Relaxed surfaces of WAl2 (P6222)

Miller indices refer to the conventional cell with roughly a = 4.7 Å, c = 6.6 Å. A slab's termination, or an adsorbate's site, needn't be the most stable one. Unless it was free, the lattice is the bulk crystal's, which may come from another functional.

A (10-10) slab (18 Al and 9 W atoms), relaxed in r2SCAN with the first 9 atoms held:
27
Lattice="4.8341 0 0 0 6.756 0 0 0 26.594" pbc="T T F"
Al 3.639 3.378 11.556
Al 1.196 5.63 11.556
Al 2.417 1.126 12.262
W 1.209 3.378 12.944
W 3.626 5.63 12.944
Al 0 1.126 13.627
Al 3.613 3.378 14.332
Al 1.221 5.63 14.332
W 2.417 1.126 15.038
Al 1.558 3.34 7.615
Al 3.276 5.668 7.615
Al 0 1.126 7.833
W 3.913 3.366 8.821
W 0.921 5.642 8.821
Al 2.417 1.126 9.268
Al 1.375 3.39 10.267
Al 3.459 5.618 10.267
W 0 1.126 10.592
Al 1.353 3.43 15.904
Al 3.481 5.578 15.904
Al 0 1.126 16.192
W 3.891 3.254 17.444
W 0.943 5.754 17.444
Al 2.417 1.126 17.692
Al 1.466 3.418 18.684
Al 3.368 5.59 18.684
W 0 1.126 18.782

A (11-21) slab (30 Al and 15 W atoms), relaxed in r2SCAN with the first 9 atoms held:
45
Lattice="8.3073 0 0 4.0878 7.2319 0 0 0 24.6261" pbc="T T F"
Al 2.476 0.628 11.922
W 9.37 3.043 11.934
Al 7.956 5.458 11.946
Al 7.531 1.18 12.313
W 6.132 3.578 12.313
Al 4.733 5.975 12.313
W 5.004 0.496 12.692
Al 3.597 2.915 12.68
Al 10.498 5.308 12.705
Al 9.171 1.735 7.65
Al 6.377 6.36 7.642
Al 9.288 6.422 7.567
Al 3.876 1.691 7.674
W 2.368 4.032 7.747
Al 5.122 3.961 7.668
W 7.827 4.071 7.775
Al 11.919 6.433 7.805
W 6.546 1.618 8.04
W 7.829 7.125 9.735
Al 2.374 2.295 9.807
W 0.842 0.131 9.943
Al 9.247 4.732 9.856
Al 7.7 2.626 10.045
W 3.571 4.66 10.001
Al 6.25 4.944 10.008
Al 5.043 2.207 10.303
Al 10.52 7.065 10.267
Al 7.86 3.851 14.323
Al 0.937 1.473 14.359
Al 6.189 1.744 14.581
Al 4.884 4.147 14.618
W 6.45 6.34 14.625
W 11.735 6.486 14.683
Al 3.594 1.434 14.771
Al 9.097 6.218 14.819
W 2.208 3.845 14.891
W 7.634 2.253 16.586
Al 4.886 7.177 16.822
W 4.868 2.345 16.852
W 7.588 7.078 16.879
Al 6.24 0.025 16.976
Al 6.295 4.645 16.958
Al 8.885 4.613 16.952
Al 3.589 4.733 16.984
Al 2.103 2.23 17.059

A (0001) slab (12 Al and 6 W atoms), relaxed in r2SCAN with the first 6 atoms held:
18
Lattice="4.8341 0 0 -2.417 4.1864 0 0 0 25.9999" pbc="T T F"
W 2.417 0 11.874
Al 0 1.41 11.874
Al 2.417 2.776 11.874
Al 3.613 0.705 14.126
W 1.209 2.093 14.126
Al -1.196 3.481 14.126
Al 3.62 0.591 7.197
Al -1.203 3.596 7.197
W 1.209 2.093 7.611
W -1.209 2.093 9.4
Al 1.224 0.641 9.689
Al 1.193 3.545 9.689
Al 1.167 0.739 16.311
Al 1.25 3.447 16.311
W -1.209 2.093 16.6
W 2.417 0 18.389
Al 0.095 1.346 18.803
Al 2.322 2.84 18.803

A (11-20) slab (60 Al and 30 W atoms), relaxed in r2SCAN with the first 24 atoms held:
90
Lattice="6.756 0 0 0 16.7456 0 0 0 26.8251" pbc="T T F"
Al 3.378 1.41 12.204
W 3.378 4.186 12.204
Al 3.378 6.962 12.204
Al 3.378 9.783 12.204
W 3.378 12.559 12.204
Al 3.378 15.335 12.204
Al 5.63 0.705 13.426
W 1.126 2.093 13.413
Al 5.63 3.481 13.4
Al 1.126 4.892 13.4
W 5.63 6.28 13.413
Al 1.126 7.668 13.426
Al 5.63 9.078 13.426
W 1.126 10.466 13.413
Al 5.63 11.854 13.4
Al 1.126 13.264 13.4
W 5.63 14.652 13.413
Al 1.126 16.04 13.426
W 3.378 0 14.621
Al 3.378 2.776 14.621
Al 3.378 5.597 14.621
W 3.378 8.373 14.621
Al 3.378 11.149 14.621
Al 3.378 13.97 14.621
Al 4.014 10.184 7.491
W 3.817 12.857 7.491
Al 3.459 15.498 7.489
Al 5.539 0.458 8.344
Al 1.618 7.506 8.425
Al 1.502 4.511 8.544
Al 1.373 13.17 8.523
W 5.571 14.379 8.505
Al 5.803 3.627 8.583
Al 6.009 11.681 8.557
Al 6.098 8.892 8.671
W 1.648 10.248 8.675
Al 1.045 15.857 8.724
W 6.21 6.22 8.907
W 0.985 1.83 8.957
W 3.271 0.182 9.708
Al 3.617 5.826 9.718
W 3.578 8.685 9.684
Al 3.331 2.883 9.782
Al 3.59 11.502 9.811
Al 3.407 14.127 9.87
W 5.692 1.956 10.651
W 1.075 6.196 10.836
W 5.66 10.357 10.948
Al 5.583 15.904 10.855
Al 1.205 8.951 11.021
Al 1.195 11.74 10.964
Al 5.652 13.157 10.971
Al 1.112 3.408 11.119
Al 5.597 4.777 11.074
Al 5.652 7.663 11.114
W 1.136 14.548 11.087
Al 1.113 0.522 11.195
Al 1.113 3.664 15.63
Al 1.112 0.778 15.706
W 1.136 6.384 15.739
Al 5.652 13.269 15.711
Al 1.205 11.981 15.804
Al 5.597 16.155 15.751
Al 5.652 7.775 15.855
Al 1.195 9.192 15.861
W 5.66 10.575 15.877
Al 5.583 5.028 15.97
W 1.075 14.736 15.989
W 5.692 2.23 16.174
Al 3.331 1.304 17.043
Al 3.407 6.805 16.955
Al 3.59 9.43 17.014
W 3.271 4.004 17.117
W 3.578 12.247 17.141
Al 3.617 15.106 17.107
W 0.985 2.356 17.868
W 6.21 14.712 17.918
Al 1.045 5.075 18.101
W 1.648 10.684 18.15
Al 5.803 0.56 18.242
Al 6.098 12.04 18.154
W 5.571 6.553 18.32
Al 1.373 7.762 18.302
Al 6.009 9.251 18.268
Al 1.502 16.421 18.281
Al 1.618 13.426 18.4
Al 5.539 3.729 18.481
Al 3.459 5.434 19.336
W 3.817 8.075 19.334
Al 4.014 10.748 19.334

A (21-31) slab (42 Al and 21 W atoms), relaxed in r2SCAN with the first 24 atoms held:
63
Lattice="8.3073 0 0 1.2749 10.6828 0 0 0 25.7701" pbc="T T F"
W 2.469 4.906 10.954
W 7.538 5.509 11.211
Al 3.597 7.284 11.224
Al 3.883 2.544 11.456
Al 0.63 3.167 11.721
Al 5.004 4.94 11.71
Al 5.274 0.203 11.992
Al 2.051 0.786 12.24
W 6.41 2.579 12.238
W 7.963 8.523 12.494
Al 7.817 0.218 12.765
W 4.725 9.126 12.751
Al 1.07 6.161 12.997
Al 6.124 6.783 13.262
Al 2.191 8.557 13.251
Al 2.461 3.819 13.532
Al 7.546 4.403 13.781
W 3.597 6.196 13.778
W 3.875 1.457 14.035
W 0.637 2.06 14.292
Al 5.004 3.835 14.306
Al 6.564 9.778 14.538
Al 6.41 1.491 14.792
Al 3.311 10.4 14.803
Al 3.726 0.087 7.678
Al 6.557 0.06 7.694
Al 1.044 0.119 7.87
Al 3.737 8.399 8.174
W 6.361 8.502 8.295
W 1.048 8.592 8.256
Al 7.854 6.297 8.538
Al 2.442 6.227 8.634
Al 3.87 3.798 8.95
Al 0.862 3.866 9.126
W 5.204 6.209 9.139
W 5.124 1.364 9.481
W 2.338 1.67 9.563
Al 6.397 3.719 9.628
Al 7.853 1.395 9.968
Al 7.82 9.703 10.128
Al 4.822 9.986 10.227
W 2.141 9.668 10.368
Al 1.005 7.279 10.589
Al 6.165 7.818 10.819
Al 7.856 7.498 15.146
W 9.105 9.894 15.248
Al 4.792 7.88 15.336
Al 2.149 7.524 15.597
W 0.917 5.189 15.802
W 6.281 5.376 16.003
Al 2.499 2.832 16.086
Al 3.573 5.253 16.294
Al 7.735 3.103 16.469
Al 3.83 0.468 16.68
W 5.149 3.001 16.745
Al 0.931 0.685 16.978
Al 6.383 0.543 17.232
W 6.374 8.776 17.157
W 3.435 8.911 17.398
Al 7.892 6.566 17.727
Al 9.037 8.923 17.716
Al 4.966 6.739 18.005
W 2.291 6.815 18.1
